Relaxed surfaces of ZnCa4O5 (R-3m)

Miller indices refer to the conventional cell with roughly a = 3.3 Å, c = 40.7 Å. A slab's termination, or an adsorbate's site, needn't be the most stable one. Unless it was free, the lattice is the bulk crystal's, which may come from another functional.

A (1 0 -1 10) slab (20 Ca, 25 O and 5 Zn atoms), relaxed in r2SCAN:
50
Lattice="3.3278 0 0 0 16.4839 0 0 0 24.6164" pbc="T T F"
O 0 3.193 7.543
Ca 1.664 4.913 7.507
O 0 6.636 7.543
Ca 1.664 1.478 7.562
Ca 1.664 8.358 7.551
O 0 10.053 7.7
Ca 1.664 14.574 7.73
O 0 16.256 7.657
O 0 12.947 7.931
Zn 1.664 11.528 7.988
O 1.664 1.495 9.912
Ca 0 3.2 9.886
O 1.664 4.896 9.866
Ca 0 6.591 9.89
O 1.664 8.275 9.921
Ca 0 9.957 9.987
O 1.664 11.624 10.035
Ca 0 16.287 10.006
Zn 0 13.17 10.074
O 1.664 14.637 10.086
O 0 13.316 12.241
Ca 1.664 1.489 12.299
O 0 3.191 12.261
Ca 1.664 4.882 12.279
O 0 6.562 12.308
Ca 1.664 8.243 12.338
Ca 1.664 11.636 12.317
Zn 1.664 14.804 12.308
O 0 9.934 12.356
O 0 16.293 12.375
O 1.664 14.971 14.531
Zn 0 16.439 14.542
O 1.664 1.501 14.582
Ca 0 3.168 14.63
Ca 0 13.322 14.611
O 1.664 4.85 14.696
Ca 0 6.533 14.727
Ca 0 9.925 14.73
O 1.664 11.63 14.704
O 1.664 8.229 14.75
Zn 1.664 1.596 16.628
O 0 0.178 16.686
O 0 3.072 16.916
Ca 1.664 15.034 16.886
O 0 13.353 16.959
Ca 1.664 4.767 17.066
O 0 6.488 17.073
Ca 1.664 8.212 17.109
O 0 9.932 17.074
Ca 1.664 11.646 17.055

A (10-17) slab (32 Ca, 40 O and 8 Zn atoms), relaxed in r2SCAN:
80
Lattice="6.6556 0 0 -1.6639 14.9884 0 0 0 25.3225" pbc="T T F"
Ca 3.328 3.088 8.114
O 1.571 1.684 8.209
O 5.085 1.684 8.21
Ca 0 3.366 8.175
Zn 0 0.674 8.358
O 1.694 4.854 8.354
O 4.962 4.854 8.354
Ca 0.001 6.519 8.539
Ca 3.328 6.467 8.534
O 1.662 8.132 8.78
O 4.993 8.13 8.78
Ca -0.005 9.782 8.987
Ca 3.332 9.772 8.98
O 1.664 11.409 9.258
O 4.99 11.41 9.258
Ca 0.054 13.053 9.496
Ca 3.273 13.051 9.494
O 4.991 14.456 9.759
O 1.663 14.758 9.937
Zn 1.925 1.345 10.223
Zn 4.725 1.341 10.221
O 3.328 2.838 10.496
O 0.002 2.894 10.522
Ca 1.677 4.456 10.699
Ca 4.98 4.455 10.698
O 0 6.132 10.851
O 3.328 6.126 10.906
Ca 1.671 7.783 11.113
Ca 4.986 7.784 11.115
O -0.001 9.437 11.337
O 3.328 9.436 11.337
Ca 1.666 11.072 11.607
Ca 4.989 11.088 11.584
O 0.009 12.736 11.833
O 3.318 12.737 11.833
Ca 4.991 14.402 12.033
Ca 1.663 14.4 12.137
O 1.634 1.093 12.272
O 5.02 1.094 12.272
Zn -0.001 2.493 12.507
Zn 3.329 2.678 12.815
O 1.694 4.079 13.05
O 4.964 4.078 13.05
Ca 0.001 5.761 13.186
Ca 3.329 5.759 13.289
O 1.655 7.424 13.489
O 5.001 7.423 13.49
Ca -0.002 9.088 13.716
Ca 3.33 9.072 13.738
O 1.665 10.724 13.986
O 4.991 10.725 13.986
Ca -0.007 12.377 14.209
Ca 3.334 12.377 14.208
O 4.991 14.034 14.416
O 1.663 14.029 14.471
Ca 1.651 0.716 14.624
Ca 5.003 0.717 14.624
O 0 2.334 14.826
O 3.325 2.278 14.8
Zn 1.403 3.827 15.1
Zn 5.258 3.831 15.101
O 0.001 5.402 15.385
O 3.329 5.705 15.564
Ca 1.61 7.107 15.826
Ca 5.046 7.109 15.828
O 0 8.751 16.064
O 3.329 8.751 16.064
Ca 1.669 10.379 16.336
Ca 4.987 10.389 16.342
O 0.001 12.028 16.543
O 3.326 12.031 16.542
Ca 1.663 13.641 16.783
Ca 4.991 13.693 16.789
O 1.634 0.318 16.969
O 5.021 0.318 16.969
Zn 3.328 4.498 16.965
Ca 3.328 1.806 17.148
O 1.757 3.487 17.114
O 4.899 3.488 17.112
Ca 0 2.084 17.209
